Relaxed surfaces of WV2BaO6 (Amm2)

Miller indices refer to the conventional cell with roughly a = 6.6 Å, b = 8.3 Å, c = 4.8 Å. A slab's termination, or an adsorbate's site, needn't be the most stable one. Unless it was free, the lattice is the bulk crystal's, which may come from another functional.

A (211) slab (5 Ba, 30 O, 10 V and 5 W atoms), relaxed in r2SCAN with the first 17 atoms held:
50
Lattice="4.7721 0 0 0.0281 10.6078 0 0 0 28.0439" pbc="T T F"
O 3.202 5.529 12.215
W 2.401 7.376 12.295
O 3.2 9.21 12.381
O 0.8 4.461 13.075
Ba 3.949 0.963 13.184
V 4.776 6.297 13.159
O 0.795 8.139 13.243
O 3.167 3.386 13.931
V 2.393 5.216 14.024
O 3.202 7.05 14.115
O 0.802 2.296 14.803
W 4.773 4.144 14.883
O 0.8 5.977 14.969
O 3.172 1.229 15.663
V 2.376 3.065 15.747
O 3.167 4.906 15.831
Ba 1.577 8.338 15.771
O 2.94 2.229 7.627
O 0.675 0.765 7.96
V 4.496 2.416 8.41
Ba 4.552 6.729 8.648
O 4.739 4.164 8.799
O 3.142 9.94 8.777
V 2.378 1.098 8.973
O 0.8 8.807 9.599
W 4.731 0.059 9.736
O 0.777 1.886 10.027
O 3.182 7.693 10.46
V 2.371 9.535 10.58
O 3.129 0.77 10.739
Ba 1.847 4.026 10.743
O 0.801 6.605 11.293
V 4.785 8.457 11.437
O 0.803 10.265 11.54
O 0.771 0.147 16.501
V 4.769 1.977 16.629
O 0.803 3.825 16.703
O 3.23 9.655 17.314
W 2.366 0.904 17.474
O 3.174 2.748 17.557
O 0.886 8.458 18.139
V 0.032 10.379 18.307
O 0.774 1.612 18.417
Ba 2.413 5.019 18.556
V 2.478 9.342 19.095
O 3.177 0.456 19.259
O 0.062 6.236 19.465
W 4.618 8.032 19.77
O 0.811 9.696 20.113
O 3.013 8.272 20.591

A (100) slab (4 Ba, 24 O, 8 V and 4 W atoms), relaxed in r2SCAN:
40
Lattice="4.7721 0 0 0.0281 8.2816 0 0 0 29.0575" pbc="T T F"
Ba 1.589 2.723 8.17
O 3.158 0.016 10.017
O 0.802 1.39 10.001
O 3.213 2.751 9.993
O 0.803 4.13 9.998
O 3.201 5.516 10.022
O 0.817 6.888 10.021
V 2.397 1.362 11.228
V 4.78 2.761 11.235
W 2.41 4.158 11.229
V 4.786 5.532 11.199
V 2.399 6.9 11.192
W 4.79 8.266 11.193
O 0.795 1.367 12.424
O 3.205 2.751 12.44
O 0.794 4.157 12.433
O 3.202 5.531 12.428
O 0.826 6.892 12.421
O 3.195 8.274 12.426
Ba 1.576 2.721 14.53
Ba 3.976 6.862 14.527
O 3.166 0.016 16.625
O 0.802 1.391 16.63
O 3.198 2.751 16.636
O 0.795 4.134 16.631
O 3.195 5.508 16.633
O 0.833 6.891 16.618
W 0.01 0.017 17.829
V 0.025 5.502 17.829
V 2.408 6.901 17.822
V 2.386 1.391 17.859
V 4.771 2.759 17.865
W 2.39 4.126 17.864
O 0.8 1.375 19.036
O 3.189 2.747 19.037
O 0.786 4.157 19.04
O 3.202 5.531 19.056
O 0.841 6.892 19.064
O 3.203 8.27 19.059
Ba 3.989 6.864 20.888

A (131) slab (5 Ba, 30 O, 10 V and 5 W atoms), relaxed in r2SCAN with the first 17 atoms held:
50
Lattice="8.1678 0 0 -3.9775 7.1433 0 0 0 27.0493" pbc="T T F"
O 2.838 1.518 12.39
O 4.239 3.907 12.402
O -2.522 6.288 12.414
Ba 4.997 0.21 13.208
O 7.649 0.303 13.238
O 0.863 2.676 13.214
O 2.271 5.062 13.224
V 1.388 0.771 13.559
W 2.789 3.157 13.56
V 4.186 5.536 13.566
O -2.542 4.674 14.635
O -1.14 7.063 14.647
O 4.244 2.301 14.659
O 0.869 1.074 15.469
Ba -0.383 3.366 15.453
O 2.269 3.459 15.483
O 3.651 5.832 15.459
O 2.547 4.951 7.901
O 1.457 2.259 8.032
O 6.499 0.862 8.475
Ba 3.667 1.194 8.712
O -0.471 3.623 8.82
V 0.004 1.621 9.114
W 1.371 3.969 9.093
V 2.788 6.3 9.097
O 1.456 0.734 10.131
O 4.217 5.505 10.12
O 2.863 3.142 10.156
O 2.245 6.674 10.95
O -0.533 1.908 10.969
Ba -1.759 4.243 10.963
O 0.892 4.299 11.002
W 0.001 0.004 11.309
V 1.399 2.373 11.33
V 2.784 4.756 11.316
V 2.795 1.557 15.821
V 4.174 3.923 15.806
W -2.6 6.318 15.773
O -1.068 5.452 16.774
O 4.272 0.638 16.925
O 5.677 3.068 16.97
O -3.193 6.667 17.68
O 2.344 1.805 17.827
O 3.744 4.211 17.89
Ba 2.425 6.491 17.881
V -2.511 4.812 17.987
V -1.272 7.005 17.97
W 4.248 2.266 18.083
O -1.429 5.652 19.23
O 5.044 1.419 19.433

A (102) slab (10 Ba, 60 O, 20 V and 10 W atoms), relaxed in r2SCAN with the first 34 atoms held:
100
Lattice="8.1678 0 0 -0.18 14.2495 0 0 0 27.0577" pbc="T T F"
O 0.517 0.303 11.578
O 7.305 2.667 11.579
O 5.899 5.068 11.579
O 4.511 7.428 11.578
O 3.131 9.792 11.579
O 1.725 12.193 11.579
Ba 0.383 5.009 11.657
Ba 4.377 12.134 11.657
O 5.33 1.51 12.405
O 3.924 3.911 12.405
O 2.543 6.274 12.402
O 1.156 8.635 12.405
O 7.918 11.036 12.405
O 6.536 13.399 12.402
W -0.001 0 13.488
V 6.78 2.371 13.492
V 5.384 4.754 13.492
W 3.993 7.124 13.488
V 2.606 9.496 13.492
V 1.21 11.879 13.492
O 0.519 1.916 13.83
O 7.299 4.276 13.829
O 5.919 6.64 13.83
O 4.513 9.041 13.83
O 3.125 11.401 13.829
O 1.745 13.765 13.83
Ba 3.171 1.858 13.908
Ba 7.165 8.982 13.908
O 6.712 0.759 14.656
O 5.331 3.123 14.653
O 3.944 5.483 14.656
O 2.538 7.884 14.656
O 1.157 10.248 14.653
O 7.938 12.608 14.656
O 2.058 5.715 7.338
O 3.876 2.391 7.897
O 7.991 9.234 7.943
W 2.469 6.29 8.919
V 5.123 1.576 9.064
V 4.007 3.812 9.086
V 1.036 8.718 9.102
V 7.832 11.044 9.146
O 5.776 11.249 9.114
O 4.395 5.806 9.204
O 2.974 8.198 9.201
Ba 5.563 8.54 9.202
O 4.567 14.045 9.237
Ba 1.717 0.876 9.257
O 6.972 0.874 9.271
O 5.868 3.427 9.344
O 1.61 10.531 9.329
O 0.278 12.881 9.283
W 6.449 13.055 9.262
O 2.475 4.625 10.055
O 1.023 7.028 10.099
O 3.814 2.253 10.338
O 7.786 9.42 10.369
V 3.977 5.547 11.235
V 6.793 0.731 11.263
W 5.377 3.143 11.261
V 2.587 7.899 11.259
W 1.189 10.278 11.261
V 8.005 12.681 11.255
V 0.014 1.603 15.722
W 6.788 3.963 15.727
V 5.41 6.338 15.729
W 2.607 11.101 15.737
V 1.223 13.477 15.733
V 4.007 8.741 15.774
O 1.94 1.109 16.042
O 0.553 3.5 16.042
O 7.332 5.873 16.044
O 5.924 8.289 16.088
O 4.551 10.63 16.107
O 3.128 13.027 16.055
Ba 5.798 13.031 16.178
Ba 1.863 5.835 16.385
O 0.014 0.001 16.909
O 6.759 2.353 16.93
O 5.365 4.704 16.929
O 1.149 11.9 16.91
O 4.03 7.137 16.98
O 2.582 9.489 16.988
W 1.448 0.929 17.941
V 0.097 3.226 17.91
V 6.879 5.545 17.898
V 2.665 12.762 17.94
W 5.573 7.879 17.981
V 3.989 10.524 18.001
O 2.113 2.795 18.131
O 7.445 7.664 18.1
O 4.575 12.219 18.21
O 3.271 0.333 18.431
O 0.41 5.01 18.396
Ba 4.587 2.632 18.477
Ba 0.369 9.983 18.463
O 5.429 9.549 18.884
O 0.089 1.657 19.022
O 5.516 6.328 19.028
O 2.546 11.179 19.002
